Relaxed structures: amorphous SiO2/HfO2 with an oxide layer of 75% Cs and 25% Sm

Each slab has the added oxide between SiO2 below and HfO2 above. Learned potentials melted, quenched and relaxed it. DFT then relaxed only its middle, for up to 12 steps.

A slab (Cs6Hf24O102Si24Sm2), relaxed in r2SCAN:
158
Lattice="10.5 0 0 0 10.5 0 0 0 30" pbc="T T F"
O 4.412 6.795 5.156
O 7.144 5.593 5.258
O 6.762 8.245 5.296
O 9.366 8.758 5.304
O 7.743 0.365 5.49
O 1.712 7.989 5.487
O 9.973 4.476 5.739
O 1.966 5.513 5.692
Si 6.051 6.814 5.671
Si 2.872 6.86 5.877
Si 7.913 9.271 5.885
O 7.751 3.126 6.035
Si 8.308 4.665 6.061
Si 0.274 8.526 6.124
O 5.55 1.588 6.166
Si 7.18 1.645 6.365
Si 0.908 4.649 6.598
O 0.64 10.018 6.615
O 3.124 0.401 6.717
O 1.903 3.441 7.121
Si 4.538 0.977 7.284
O 5.881 6.712 7.283
O 10.245 7.582 7.324
O 8.402 5.485 7.458
O 3.268 7.054 7.455
O 7.734 9.245 7.534
Si 1.796 0.036 7.587
O 4.245 4.676 7.659
O 7.498 1.3 7.943
O 0.429 5.288 8.031
Si 4.544 6.226 8.041
Si 3.195 3.532 8.133
Si 9.655 6.299 8.109
O 5.365 10.351 8.134
O 4.045 2.17 8.242
O 1.057 1.199 8.481
Si 6.973 10.341 8.492
O 2.264 9.379 8.632
O 2.493 3.412 9.596
O 4.525 6.221 9.641
O 9.211 6.523 9.641
Si 1.631 2.013 9.814
O 7.156 10.23 10.035
Si 2.347 9.745 10.265
O 6.874 5.431 10.395
O 2.593 0.866 10.477
O 0.504 2.49 10.82
O 8.981 4.043 10.773
Si 8.451 5.579 10.752
O 0.875 9.391 10.835
Si 5.557 6.217 10.893
O 5.896 7.775 11.097
O 3.613 9.128 11.086
Cs 5.306 2.591 11.563
Si 7.488 10.105 11.601
Si 10.212 3.562 11.744
O 8.696 9.025 11.677
Si 4.913 8.707 11.996
Si 10.302 9.151 12.045
O 8.046 1.007 12.149
O 0.416 4.949 12.238
O 4.951 5.585 12.243
O 8.665 6.213 12.212
O 6.006 9.905 12.32
O 0.248 7.714 12.627
O 9.809 2.68 13.031
Si 10.12 6.213 13.02
O 10.346 10.474 13.002
O 4.438 7.913 13.309
Si 9.205 1.185 13.354
Si 4.765 6.28 13.814
O 10.054 6.114 14.566
O 3.592 5.654 14.663
O 6.101 6.26 14.673
O 8.632 1.051 14.782
Cs 8.079 8.351 15.151
Cs 1.841 7.979 15.292
Cs 5.48 2.245 16.439
Cs 10.415 4.191 16.535
Cs 10.431 0.351 16.823
Sm 5.152 5.853 16.91
O 3.333 0.186 17.212
O 6.958 0.101 17.3
O 3.652 7.374 17.273
O 6.677 7.347 17.375
Sm 5.125 9.242 17.376
O 8.919 8.978 18.811
O 1.294 2.11 18.941
O 9.018 2.112 18.853
O 6.378 5.131 18.862
O 3.805 5.335 18.887
O 8.923 5.5 18.929
O 1.268 8.923 18.855
O 3.818 2.206 18.996
O 1.289 5.481 18.973
Hf 2.7 0.396 19.122
O 6.528 2.136 19.099
Hf 7.683 0.3 19.175
Hf 2.646 7.253 19.194
Hf 7.763 7.314 19.189
O 3.741 9.063 19.187
O 6.391 9.058 19.271
Hf 7.869 3.745 19.477
Hf 2.599 3.776 19.51
Hf 10.456 9.016 20.408
Hf 10.438 1.967 20.49
Hf 5.208 5.463 20.542
Hf 10.418 5.587 20.507
O 9.319 0.256 20.566
Hf 5.187 2.059 20.599
O 4.043 0.374 20.732
O 4.059 7.172 20.683
O 9.324 7.301 20.667
Hf 5.066 9.056 20.711
O 9.353 3.774 20.818
O 1.33 0.273 20.89
O 4.036 3.803 20.948
O 6.612 7.109 20.915
O 1.359 7.26 20.934
O 6.565 0.339 21.01
O 1.33 3.766 21.029
O 6.609 3.802 21.07
O 0.201 2.019 22.658
O 5.447 2.02 22.682
O 0.199 5.517 22.658
O 5.446 5.519 22.681
O 0.199 9.018 22.658
O 5.446 9.019 22.682
O 2.729 2.012 22.867
O 7.974 2.021 22.866
O 2.728 5.514 22.865
O 7.973 5.519 22.866
O 2.729 9.014 22.868
O 7.971 9.02 22.868
Hf 1.614 0.263 23.146
Hf 1.614 3.763 23.143
Hf 1.613 7.264 23.143
Hf 6.859 0.27 23.163
Hf 6.859 3.769 23.164
Hf 6.859 7.268 23.164
Hf 9.451 2.018 24.246
Hf 9.451 5.517 24.246
Hf 9.45 9.018 24.246
Hf 4.194 2.013 24.265
Hf 4.193 5.513 24.263
Hf 4.194 9.013 24.265
O 0.242 0.268 24.614
O 5.489 0.267 24.638
O 0.245 3.765 24.614
O 5.489 3.767 24.639
O 0.243 7.268 24.613
O 5.489 7.265 24.638
O 3.046 0.263 24.686
O 8.303 0.271 24.681
O 3.046 3.763 24.681
O 8.305 3.77 24.682
O 3.046 7.263 24.681
O 8.304 7.268 24.68

A slab (Cs6Hf24O102Si24Sm2), relaxed in r2SCAN:
158
Lattice="10.5 0 0 0 10.5 0 0 0 30" pbc="T T F"
O 4.008 6.889 5.15
O 0.987 2.714 5.288
O 1.86 5.415 5.277
O 1.375 8.033 5.334
O 0.278 0.039 5.481
O 5.607 4.732 5.521
O 6.736 7.254 5.535
Si 2.464 6.873 5.747
O 9.162 8.438 5.688
Si 5.41 6.345 5.844
O 5.872 1.86 5.871
Si 0.933 4.253 5.91
O 9.908 4.815 6.015
Si 0.179 8.973 5.987
Si 1.073 1.298 6.14
O 6.916 9.828 6.134
Si 6.163 3.413 6.338
Si 7.649 8.38 6.326
O 2.594 0.757 6.361
O 7.766 3.491 6.356
Si 6.219 0.589 6.868
Si 8.824 4.387 7.156
O 1.383 4.031 7.439
O 5.21 6.527 7.443
O 2.664 7.051 7.367
O 4.829 0.07 7.564
O 0.377 8.959 7.586
O 0.527 1.597 7.67
Si 3.307 0.58 7.816
O 5.564 3.476 7.838
O 8.032 5.595 7.836
O 7.77 8.082 7.936
O 7.292 1.156 7.98
Si 3.836 6.4 8.294
O 3.392 2.081 8.438
Si 0.557 3.048 8.418
O 9.531 3.603 8.396
O 3.46 4.846 8.417
Si 4.21 3.451 8.702
O 2.446 10.055 8.778
Si 7.996 6.794 8.897
Si 1.072 9.207 9.016
Si 7.125 1.005 9.556
O 9.377 6.875 9.719
O 4.174 7.154 9.676
O 1.326 7.771 9.756
O 6.776 6.54 9.884
O 0.964 3.236 9.959
O 0.028 10.009 9.978
O 6.132 10.436 10.11
O 4.678 3.434 10.248
O 7.92 1.993 10.445
Si 5.441 6.931 10.706
Si 0.173 7.054 10.676
Si 0.206 4.01 11.208
O 9.082 4.121 11.153
O 0.668 5.598 11.238
O 8.213 9.56 11.214
Si 9.82 9.684 11.434
O 5.787 8.279 11.514
Si 6.587 9.698 11.616
Si 7.994 3.054 11.736
O 5.038 5.715 11.653
Si 4.973 4.065 11.771
O 10.342 8.166 11.835
O 6.567 3.658 12.005
O 10.276 0.38 12.408
O 0.557 3.04 12.448
Cs 3.123 0.783 12.544
O 6.228 0.098 12.803
O 3.993 3.595 12.869
O 8.636 2.315 13.011
Si 10.198 1.827 13.248
O 0.249 1.716 14.695
Cs 1.978 5.127 14.724
Cs 5.635 1.788 15.199
O 2.896 0.187 15.257
Cs 8.656 9.014 16.253
Hf 1.616 1.176 16.38
Cs 4.985 5.55 16.354
Cs 9.024 4.646 16.485
O 2.47 7.174 16.837
O 1.769 3.145 16.93
Sm 3.748 9.253 16.931
O 5.891 10.092 17.01
O 6.697 3.485 17.136
O 0.444 10.325 17.141
O 7.271 6.795 17.409
O 2.809 0.587 17.908
O 2.995 5.084 18.67
Hf 1.813 6.848 18.667
O 0.343 5.225 18.784
O 5.133 1.63 18.938
Hf 1.578 3.575 18.906
O 0.159 8.296 18.873
O 5.169 8.496 18.924
O 2.655 8.72 18.907
Hf 6.322 10.387 18.906
O 7.685 1.35 19
O 0.663 1.734 18.992
Hf 6.559 3.179 18.986
Hf 1.243 10.2 19.043
O 5.705 5.173 19.144
Hf 6.684 7.063 19.194
O 7.782 9.019 19.471
O 8.348 3.838 19.717
Sm 9.393 1.763 20.346
O 8.277 6.647 20.346
O 2.95 3.231 20.352
Hf 4.175 5.108 20.438
Hf 9.65 5.155 20.497
O 2.938 6.81 20.465
Hf 9.462 8.382 20.456
Hf 4.024 1.554 20.59
Hf 3.943 8.607 20.561
O 2.787 10.465 20.642
O 10.451 10.206 20.777
O 0.29 3.524 20.945
O 5.417 10.323 20.909
O 5.448 3.312 20.99
O 0.247 6.844 21.023
O 5.393 6.92 21.024
O 4.259 1.602 22.636
O 9.51 1.605 22.624
O 4.259 5.101 22.636
O 9.513 5.107 22.621
O 4.256 8.609 22.636
O 9.509 8.616 22.622
O 1.541 1.606 22.827
O 6.787 1.603 22.83
O 1.542 5.103 22.823
O 6.787 5.106 22.822
O 1.539 8.607 22.829
O 6.785 8.606 22.823
Hf 0.427 3.354 23.107
Hf 5.674 3.354 23.116
Hf 0.429 6.855 23.105
Hf 5.673 6.855 23.116
Hf 0.425 10.358 23.109
Hf 5.671 10.355 23.119
Hf 3.011 1.603 24.222
Hf 8.265 1.604 24.212
Hf 3.01 5.101 24.22
Hf 8.264 5.106 24.206
Hf 3.009 8.604 24.222
Hf 8.262 8.606 24.208
O 1.863 3.355 24.643
O 4.308 3.35 24.592
O 7.118 3.358 24.637
O 9.558 3.356 24.577
O 1.866 6.852 24.637
O 4.308 6.853 24.592
O 7.119 6.857 24.636
O 9.56 6.858 24.574
O 1.863 10.356 24.643
O 4.307 10.354 24.597
O 7.117 10.353 24.641
O 9.559 10.358 24.585

A slab (Cs6Hf24O102Si24Sm2), relaxed in r2SCAN:
158
Lattice="10.5 0 0 0 10.5 0 0 0 30" pbc="T T F"
O 7.545 0.778 5.131
O 10.329 0.141 5.247
O 1.851 8.677 5.359
O 4.796 1.503 5.474
O 2.276 0.732 5.625
O 6.737 3.185 5.643
O 2.401 5.958 5.576
Si 8.825 0.057 5.859
Si 6.364 1.635 5.888
O 4.416 7.71 5.86
O 8.548 8.969 5.854
Si 2.773 7.508 6.012
Si 1.202 10.078 5.952
O 2.776 3.269 6.135
O 6.147 5.694 6.054
Si 3.366 1.736 6.241
Si 2.027 4.667 6.544
O 0.393 4.509 6.59
Si 6.69 4.343 6.755
O 9.346 6.672 6.795
Si 5.548 6.995 6.816
Si 8.456 7.984 7.12
O 8.212 4.478 7.298
O 6.854 7.806 7.328
O 8.913 0.657 7.391
Si 9.656 5.201 7.406
O 6.475 1.238 7.47
O 0.888 9.844 7.542
O 2.497 7.604 7.611
O 3.584 1.217 7.757
O 5.593 3.934 7.897
O 2.55 5.073 8.032
O 4.798 6.534 8.176
O 9.142 8.653 8.424
Si 7.773 1.135 8.453
Si 3.217 6.475 8.522
O 5.344 9.578 8.665
Si 4.485 0.396 8.842
Si 0.05 9.358 8.845
O 10.115 5.268 8.954
O 8.219 2.536 9.155
Si 5.234 3.272 9.397
O 7.687 0.069 9.626
O 5.271 1.655 9.596
O 3.271 10.361 9.778
O 3.75 3.642 9.977
O 2.902 6.942 10.018
Sm 6.693 8.708 10.266
O 0.398 9.7 10.275
Si 9.447 5.74 10.407
O 8.319 6.883 10.42
O 6.37 3.807 10.453
Si 7.862 3.149 10.611
O 8.867 4.328 11.049
Si 2.995 0.108 11.307
Si 2.966 3.106 11.319
O 0.23 6.179 11.325
O 2.235 1.602 11.354
Si 3.32 7.671 11.428
O 4.899 7.851 11.495
O 1.825 4.167 11.677
O 7.941 2.042 11.803
O 2.525 9.111 11.835
O 4.296 0.398 12.235
Si 1.34 5.571 12.392
O 4.093 3.044 12.494
O 2.617 6.635 12.495
O 7.128 9.911 12.601
Cs 10.165 8.646 12.671
Si 7.369 1.013 12.923
Si 4.418 1.639 13.304
Cs 6.292 5.536 13.265
O 6.035 1.704 13.586
O 0.763 5.354 13.831
Cs 0.316 2.492 13.927
O 8.387 0.806 14.182
O 3.488 1.468 14.559
O 8.146 7.637 14.77
Hf 7.52 9.487 14.758
Cs 2.742 9.194 15.108
O 5.796 9.445 15.699
Cs 2.086 5.109 16.322
O 6.557 4.634 16.364
O 8.771 9.55 16.36
O 9.052 5.456 16.548
Cs 5.312 1.949 16.655
Hf 8.921 7.451 16.666
O 8.666 2.796 16.816
O 4.843 6.936 16.859
Si 8.047 4.271 16.967
O 1.077 0.094 17.256
Hf 5.579 8.695 17.513
Sm 9.456 0.836 17.655
O 0.128 7.49 17.734
Hf 5.672 5.6 18.019
O 7.395 7.553 17.972
O 6.74 10.25 18.235
O 4.268 4.34 18.422
O 3.829 9.286 18.405
O 7.517 4.551 18.567
O 0.453 4.681 18.848
Hf 2.139 0.254 18.88
O 3.303 1.787 18.974
O 0.535 1.422 19.443
Hf 0.413 6.541 19.408
O 5.509 7.164 19.53
O 8.339 1.777 19.555
O 2.309 6.941 19.884
Hf 6.937 0.372 20.031
Hf 4.045 3.239 20.093
O 5.772 2.005 20.168
Hf 0.415 3.221 20.202
Hf 7.383 3.416 20.229
Hf 7.513 7.806 20.233
Hf 3.747 8.209 20.211
O 9.118 6.784 20.259
O 8.492 9.519 20.387
O 2.334 9.655 20.616
O 2.211 3.932 20.734
O 5.678 4.464 20.718
O 5.67 9.424 20.746
O 9.186 4.084 20.797
O 0.388 2.971 22.35
O 3.889 2.971 22.347
O 7.392 2.973 22.345
O 0.381 8.223 22.342
O 3.89 8.221 22.342
O 7.401 8.223 22.342
O 0.389 0.25 22.537
O 3.89 0.246 22.538
O 7.392 0.25 22.534
O 0.387 5.497 22.538
O 3.888 5.496 22.539
O 7.389 5.499 22.534
Hf 2.136 4.382 22.832
Hf 5.639 4.383 22.829
Hf 9.137 4.38 22.83
Hf 2.137 9.636 22.826
Hf 5.642 9.634 22.824
Hf 9.14 9.631 22.827
Hf 0.388 1.716 23.932
Hf 3.89 1.718 23.929
Hf 7.392 1.716 23.927
Hf 0.386 6.97 23.926
Hf 3.889 6.969 23.926
Hf 7.391 6.969 23.925
O 2.139 3.011 24.305
O 5.641 3.011 24.3
O 9.135 3.009 24.303
O 2.135 8.262 24.294
O 5.642 8.261 24.294
O 9.14 8.26 24.305
O 2.139 0.57 24.353
O 5.641 0.569 24.352
O 9.139 0.566 24.355
O 2.137 5.822 24.354
O 5.639 5.821 24.352
O 9.136 5.817 24.354

A slab (Cs6Hf24O102Si24Sm2), relaxed in r2SCAN:
158
Lattice="10.5 0 0 0 10.5 0 0 0 30" pbc="T T F"
O 6.318 6.711 5.144
O 3.939 5.173 5.167
O 8.316 8.392 5.323
O 1.421 1.264 5.398
O 9.181 1.003 5.465
O 1.202 4.577 5.463
O 3.978 0.631 5.599
O 5.67 9.144 5.631
O 0.269 9.429 5.599
O 8.992 4.563 5.661
O 10.44 6.802 5.67
O 6.534 1.057 5.823
Si 5.37 5.598 5.836
Si 6.825 8.054 5.906
Si 0.126 0.5 5.982
O 6.305 4.277 5.992
Si 9.786 8.22 6.029
Si 2.709 4.539 6.055
Si 10.389 5.257 6.144
Si 5.329 0.082 6.274
Si 2.78 1.459 6.267
O 3.137 3.019 6.352
Si 7.97 1.132 6.546
Si 7.769 4.099 6.651
O 8.038 2.604 7.181
O 4.993 6.322 7.237
O 2.613 5.385 7.439
O 7.034 8.044 7.535
O 0.086 0.824 7.594
O 9.595 8.329 7.645
O 8.042 10.459 7.658
O 2.591 0.856 7.768
O 10.423 5.112 7.778
O 5.168 0.045 7.896
O 7.86 4.992 8.001
Si 8.206 8.943 8.223
Si 3.793 6.082 8.28
Si 1.27 0.757 8.695
Si 9.235 4.966 8.87
Si 4.293 0.651 9.091
O 3.342 7.393 9.088
O 4.344 4.906 9.281
O 0.907 9.869 9.437
O 4.484 2.098 9.508
O 9.363 3.601 9.745
O 8.03 8.931 9.797
O 1.476 1.847 9.871
O 9.046 6.179 9.934
O 3.702 9.917 9.926
O 6.763 3.382 10.017
Si 5.515 4.407 10.285
O 6.355 5.827 10.538
Si 3.521 8.342 10.455
Si 8.166 3.314 10.836
Cs 1.628 5.244 10.967
Si 0.887 9.486 11.024
Si 7.853 6.052 11.077
O 1.998 8.318 11.148
Si 8.351 8.869 11.382
O 4.541 7.894 11.531
O 9.955 8.951 11.53
Si 1.673 1.815 11.572
O 8.322 1.958 11.655
O 4.813 3.961 11.671
O 1.26 0.258 11.928
O 8.211 4.639 11.856
O 3.265 1.819 11.979
O 7.934 7.392 11.959
O 7.487 10.006 12.1
O 0.866 2.949 12.279
O 5.824 1.557 12.436
Si 7.354 1.045 12.636
Si 4.549 2.618 12.613
Cs 5.306 6.018 13.653
Cs 3.979 9.881 13.689
O 7.894 1.123 14.127
O 4.349 3.09 14.098
Cs 9.469 3.542 14.569
O 8.119 8.69 15.393
O 10.405 0.227 15.641
Hf 8.262 0.048 15.844
O 6.936 5.122 15.837
O 6.033 10.417 16.121
Cs 2.607 2.65 16.203
Sm 7.293 7.101 16.718
O 2.836 10.054 16.843
O 8.23 2.016 17.039
Cs 2.696 6.582 17.153
Hf 0.804 10.176 17.262
Sm 6.404 3.626 17.412
Hf 4.789 10.024 17.512
O 9.165 10.073 17.749
O 5.767 8.328 18.047
O 9.099 7.151 18.087
O 4.3 4.205 18.173
O 5.166 1.128 18.524
O 0.638 1.242 18.502
O 6.852 5.498 18.541
O 0.762 8.582 18.613
O 9.753 4.275 18.849
Hf 8.948 1.848 18.875
Hf 8.526 5.863 19.421
O 3.552 8.026 19.436
Hf 9.086 8.982 19.412
O 7.328 2.752 19.506
O 7.976 0.266 19.819
O 2.208 5.606 19.817
Hf 3.93 4.407 20.046
O 7.641 7.722 20.088
Hf 5.536 7.912 20.091
O 2.276 3.03 20.208
Hf 6.137 1.203 20.281
Hf 0.678 4.449 20.296
Hf 1.838 8.345 20.313
Hf 1.402 1.255 20.425
O 2.492 10.154 20.443
O 10.209 2.519 20.731
O 5.304 9.795 20.726
O 4.895 2.747 20.818
O 4.881 6.107 20.772
O 10.11 6.167 20.781
O 10.368 9.695 20.768
O 0.985 0.984 22.425
O 6.236 0.985 22.427
O 0.986 4.494 22.423
O 6.236 4.49 22.427
O 0.988 7.991 22.424
O 6.237 7.991 22.427
O 3.709 0.994 22.621
O 8.958 0.995 22.621
O 3.709 4.494 22.622
O 8.957 4.494 22.619
O 3.709 7.993 22.62
O 8.96 7.992 22.62
Hf 4.823 2.744 22.913
Hf 10.072 2.745 22.91
Hf 4.824 6.245 22.91
Hf 10.074 6.244 22.908
Hf 4.824 9.744 22.91
Hf 10.074 9.744 22.908
Hf 2.238 0.991 24.009
Hf 7.488 0.991 24.011
Hf 2.237 4.493 24.009
Hf 7.489 4.493 24.011
Hf 2.238 7.992 24.009
Hf 7.49 7.992 24.011
O 0.946 2.745 24.379
O 3.386 2.743 24.437
O 6.195 2.743 24.385
O 8.636 2.744 24.437
O 0.945 6.245 24.381
O 3.386 6.243 24.435
O 6.195 6.247 24.383
O 8.637 6.241 24.435
O 0.945 9.743 24.381
O 3.385 9.743 24.434
O 6.196 9.744 24.383
O 8.637 9.742 24.433

A slab (Cs6Hf24O102Si24Sm2), relaxed in r2SCAN:
158
Lattice="10.5 0 0 0 10.5 0 0 0 30" pbc="T T F"
O 1.486 5.811 5.055
O 1.448 0.438 5.349
O 2.027 2.975 5.311
O 0.643 8.482 5.412
O 9.312 0.175 5.73
O 3.98 1.221 5.727
O 10.128 4.132 5.808
Si 1.259 4.335 5.769
O 6.756 0.891 5.892
Si 2.407 1.551 6.045
Si 1.515 7.2 5.965
O 5.111 9.277 5.973
Si 0.287 9.986 5.971
O 3.102 7.544 6.178
Si 5.26 0.381 6.297
Si 8.188 0.898 6.704
Si 4.492 8.036 6.856
O 8.543 2.497 7.031
O 7.865 5.227 6.985
Si 9.067 4.085 7.064
O 5.612 6.841 7.052
O 1.867 4.511 7.272
O 0.76 6.857 7.371
O 0.387 9.993 7.594
O 2.063 1.444 7.675
O 5.217 0.581 7.898
Si 6.961 6.324 7.85
O 8.077 10.421 8.049
Si 0.943 5.465 8.192
O 10.018 4.666 8.315
O 7.754 7.709 8.283
O 4.125 8.691 8.313
Si 0.948 0.635 8.596
Si 7.794 9.142 9.006
Si 4.861 9.972 9.006
O 10.425 1.733 9.311
O 6.48 5.667 9.255
O 1.845 5.795 9.459
O 6.322 9.463 9.61
O 1.773 0.018 9.768
O 8.876 8.887 10.178
O 4 10.143 10.349
O 1.062 8.335 10.351
O 4.191 5.361 10.58
Si 5.819 5.203 10.657
Si 2.82 6.251 10.662
Si 2.467 9.298 10.673
Si 10.076 2.345 10.821
O 6.165 3.632 10.86
O 3.301 7.783 10.877
O 0.113 3.907 11.018
O 8.483 2.358 11.108
Si 10.132 8.281 11.051
Cs 3.425 2.321 11.348
O 9.934 6.639 11.336
O 0.375 1.409 11.873
Si 7.117 2.78 11.94
Si 0.285 5.311 11.851
O 1.903 5.675 11.91
O 6.356 6.003 11.98
O 2.173 9.892 12.198
O 10.1 9.371 12.272
O 6.316 1.594 12.583
Si 0.718 0.01 12.726
Cs 6.735 9.241 12.668
O 7.508 3.917 13.081
O 10.361 5.011 13.392
Si 6.907 5.395 13.441
O 8.142 6.35 13.929
Cs 2.87 7.458 13.987
O 0.81 0.386 14.241
O 0.083 7.536 14.223
Si 9.742 6.239 14.322
O 5.758 5.377 14.556
Cs 5.625 2.326 15.522
Cs 0.991 2.856 15.597
O 9.81 5.681 15.894
O 4.986 8.129 16.081
Cs 10.259 9.354 16.285
Sm 5.413 5.979 16.739
O 7.616 4.679 16.87
O 3.763 4.298 17.039
Si 8.674 5.905 17.009
Hf 3.583 9.054 17.019
O 7.911 7.329 17.08
O 2.831 0.405 17.209
O 2.406 7.562 17.301
O 9.317 5.874 18.588
Hf 3.027 4.09 18.832
O 9.233 1.937 18.869
O 6.603 1.985 18.851
O 6.615 5.939 18.939
O 4.061 9.003 18.908
O 6.637 9.357 18.907
O 3.996 2.25 18.979
Sm 7.834 3.865 18.991
O 4.052 5.97 18.969
O 1.563 9.32 19.125
O 9.164 9.316 19.058
Hf 2.572 0.744 19.203
O 1.48 2.6 19.152
Hf 7.755 7.675 19.179
Hf 7.812 0.461 19.426
O 1.516 5.467 19.361
Hf 2.53 7.406 19.356
Hf 10.431 2.179 20.43
Hf 10.37 5.889 20.44
Hf 5.293 2.247 20.493
Hf 5.32 5.798 20.531
Hf 0.084 9.323 20.492
Hf 5.253 9.268 20.533
O 1.121 0.599 20.725
O 6.375 3.983 20.682
O 9.471 4.039 20.805
O 9.032 7.416 20.848
O 1.044 7.518 20.774
O 6.394 7.602 20.773
O 3.856 0.465 20.866
O 6.422 0.489 20.904
O 3.844 4.072 20.859
O 9.118 0.546 21.007
O 3.838 7.551 21
O 5.011 2.272 22.616
O 10.258 2.282 22.604
O 5.015 5.775 22.613
O 10.26 5.779 22.607
O 5.015 9.267 22.619
O 10.262 9.276 22.608
O 2.484 2.268 22.8
O 7.731 2.283 22.807
O 2.485 5.767 22.801
O 7.733 5.784 22.812
O 2.489 9.266 22.806
O 7.733 9.279 22.811
Hf 3.601 0.518 23.098
Hf 8.846 0.531 23.091
Hf 3.601 4.019 23.093
Hf 8.846 4.032 23.092
Hf 3.603 7.515 23.096
Hf 8.848 7.531 23.096
Hf 1.011 2.27 24.188
Hf 6.262 2.277 24.201
Hf 1.012 5.768 24.191
Hf 6.262 5.777 24.203
Hf 1.013 9.268 24.192
Hf 6.264 9.275 24.205
O 2.156 0.517 24.615
O 4.965 0.525 24.577
O 7.408 0.529 24.62
O 10.215 0.531 24.562
O 2.16 4.016 24.614
O 4.968 4.027 24.57
O 7.411 4.029 24.623
O 10.219 4.027 24.564
O 2.157 7.515 24.615
O 4.965 7.519 24.578
O 7.41 7.531 24.629
O 10.216 7.526 24.57

A slab (Cs6Hf24O102Si24Sm2), relaxed in r2SCAN:
158
Lattice="10.5 0 0 0 10.5 0 0 0 30" pbc="T T F"
O 1.109 0.936 5.141
O 3.78 10.468 5.062
O 6.567 9.819 5.321
O 9.047 0.356 5.352
O 8.426 7.992 5.479
Si 2.573 0.771 5.822
Si 8.095 9.594 5.853
Si 10.237 1.318 5.976
O 10.096 2.97 5.986
O 6.473 6.124 5.978
Si 5.128 10.182 5.987
O 3.135 2.263 6.16
O 8.878 5.301 6.225
Si 7.968 6.648 6.335
O 5.051 3.951 6.506
O 5.435 1.147 6.668
Si 9.962 4.317 6.949
O 4.681 8.892 6.872
Si 4.541 2.48 6.957
Si 5.628 5.337 7.129
O 0.673 5.413 7.228
O 2.347 10.496 7.258
O 10.433 0.871 7.531
O 8.275 9.634 7.466
O 2.32 7.533 7.647
O 4.578 6.407 7.737
O 7.896 7.128 7.904
Si 3.906 7.888 7.885
Si 0.96 6.769 8.122
O 10.276 7.886 8.11
O 6.603 4.826 8.327
Si 1.273 0.52 8.362
O 9.624 3.639 8.395
Si 8.754 8.41 8.418
O 4.354 2.448 8.563
O 1.861 1.826 9.088
O 4.158 8.414 9.379
O 1.051 9.916 9.543
Si 3.186 2.565 9.726
O 2.801 4.152 9.686
O 1.199 6.23 9.665
Si 7.191 5.238 9.792
O 8.792 5.688 9.785
Si 9.193 4.096 9.869
O 8.473 8.999 9.884
Cs 6.447 0.923 10.007
O 7.631 3.702 10.309
Si 2.197 5.32 10.599
O 10.276 3.559 10.847
O 6.398 6.219 10.762
Si 3.858 7.867 10.88
O 3.445 6.314 11.006
O 3.789 2.013 11.06
Si 1.2 9.438 11.093
O 2.61 8.738 11.409
O 10.457 8.441 11.456
Si 8.935 9.016 11.463
O 5.177 8.234 11.74
O 1.644 4.677 11.998
O 9.081 0.058 12.052
Si 6.425 7.197 12.13
O 1.163 0.146 12.161
O 7.8 8.131 12.182
Si 0.189 3.902 12.404
Si 10.362 0.76 12.937
O 0.117 2.34 12.943
Cs 4.028 0.313 13.306
Cs 4.416 4.078 13.335
O 9.86 4.824 13.333
O 6.152 6.456 13.467
O 10.256 0.261 14.457
O 2.723 2.16 14.949
O 7.712 10.364 15.135
Cs 8.415 6.19 15.187
Si 9.223 10.084 15.602
O 9.93 8.667 15.905
O 5.186 1.868 15.953
Cs 1.082 4.588 15.976
Cs 5.666 8.423 16.01
Si 3.584 2.019 16.271
Sm 7.366 1.886 16.37
O 8.492 3.753 16.942
Sm 1.434 9.294 16.944
O 9.334 0.491 16.982
O 2.918 7.714 17.01
O 3.097 0.646 17.155
O 3.323 3.337 17.232
O 7.344 1.684 18.556
Hf 8.844 4.074 18.825
O 2.419 5.641 18.794
O 4.949 5.728 18.763
O 10.18 5.713 18.798
O 7.668 5.881 18.759
O 7.756 9.086 18.798
O 10.346 9.087 18.795
O 4.975 9.169 18.809
O 9.982 2.231 18.945
Hf 3.748 4.062 19.032
Hf 3.518 7.375 18.958
O 2.452 9.213 18.97
Hf 3.762 0.314 19.121
Hf 8.874 0.361 19.064
O 4.695 2.142 19.058
Hf 8.868 7.431 19.283
O 2.126 3.685 20.227
O 7.367 3.826 20.224
O 2.124 0.706 20.267
Hf 6.267 2.089 20.344
Hf 1.04 5.61 20.318
Hf 6.263 5.702 20.332
Hf 6.305 9.133 20.381
Hf 1.05 9.176 20.425
Hf 0.781 2.216 20.453
O 2.135 7.382 20.538
O 7.452 0.383 20.632
O 7.465 7.422 20.732
O 10.132 0.344 20.805
O 4.913 4.017 20.824
O 10.14 4.008 20.848
O 4.909 7.411 20.775
O 10.161 7.437 20.844
O 4.916 0.323 20.858
O 0.801 2.167 22.497
O 6.054 2.168 22.503
O 0.804 5.663 22.496
O 6.053 5.669 22.504
O 0.803 9.165 22.497
O 6.056 9.165 22.502
O 3.528 2.17 22.7
O 8.774 2.169 22.691
O 3.526 5.671 22.698
O 8.776 5.671 22.691
O 3.526 9.172 22.699
O 8.778 9.168 22.692
Hf 4.642 0.42 22.991
Hf 9.891 0.42 22.979
Hf 4.642 3.922 22.988
Hf 9.891 3.919 22.977
Hf 4.64 7.422 22.99
Hf 9.892 7.419 22.978
Hf 2.055 2.169 24.084
Hf 7.308 2.167 24.085
Hf 2.054 5.667 24.084
Hf 7.309 5.67 24.085
Hf 2.053 9.168 24.085
Hf 7.31 9.166 24.085
O 0.762 0.419 24.453
O 3.202 0.42 24.515
O 6.016 0.418 24.46
O 8.457 0.418 24.507
O 0.761 3.92 24.452
O 3.203 3.92 24.512
O 6.015 3.922 24.46
O 8.455 3.919 24.504
O 0.761 7.419 24.453
O 3.2 7.42 24.513
O 6.014 7.424 24.46
O 8.457 7.418 24.508
